Relaxed point defects in PaCuSi (P63/mmc)

Each is one defect in a periodic cell, named by the atoms that it adds and removes. Nearby atoms may have rearranged, and its site needn't be the most stable one. Unless it was free, the lattice is the bulk crystal's, which may come from another functional.

One interstitial He atom (Cu16HePa16Si16), relaxed in r2SCAN with the lattice free:
49
Lattice="0 -6.9136 -7.9816 0 -6.9139 7.9818 -7.9844 6.9137 -0.0001" pbc="T T T"
Cu -5.988 -1.125 -6.056
Si -1.988 -5.768 -5.977
Cu -3.989 -4.619 -5.979
Si -3.992 -2.311 -5.98
Pa -0.04 -6.946 -3.958
Pa -1.989 -3.473 -3.985
Pa -5.988 -3.429 -4.004
Pa -3.953 -0.032 -3.958
Cu -5.988 -5.767 -2.362
Si -1.992 -8.091 -1.983
Cu -1.999 -5.777 -1.981
Si -7.979 -4.623 -2.008
Si -3.997 -4.623 -2.008
Si -0.001 -4.621 -1.986
Cu -7.981 -2.32 -1.982
Cu -3.996 -2.32 -1.982
Si -2.001 -1.177 -1.983
Si -5.988 -1.15 -2
Cu -5.988 1.147 -1.965
Cu -7.983 4.599 -1.976
He -5.988 -5.768 -0.123
Pa -1.99 -10.391 0.01
Pa -3.916 -6.966 0.004
Pa -2.002 -3.477 0.01
Pa -5.988 -3.377 0.002
Pa -0.076 -0.053 0.004
Pa -7.977 -0.012 0.01
Pa -4 -0.012 0.01
Pa -5.988 3.445 0.011
Cu -7.947 -4.645 1.94
Cu -4.029 -4.645 1.94
Cu -1.988 -8.083 1.978
Si -2.004 -5.769 2.005
Cu -0.003 -4.619 2.003
Si -7.982 -2.332 2.007
Si -3.995 -2.332 2.007
Si 0 -2.311 2.002
Cu -5.988 -1.159 1.999
Cu -2.004 -1.169 1.978
Si -5.988 1.146 2.003
Si -5.988 -5.776 2.32
Pa -0.027 -6.944 3.987
Pa -2.003 -3.474 3.996
Pa -5.988 -3.427 4.03
Pa -3.965 -0.03 3.987
Cu -1.994 -5.777 6
Si -3.991 -4.621 5.995
Cu -3.994 -2.315 6.006
Si -5.988 -1.148 5.992
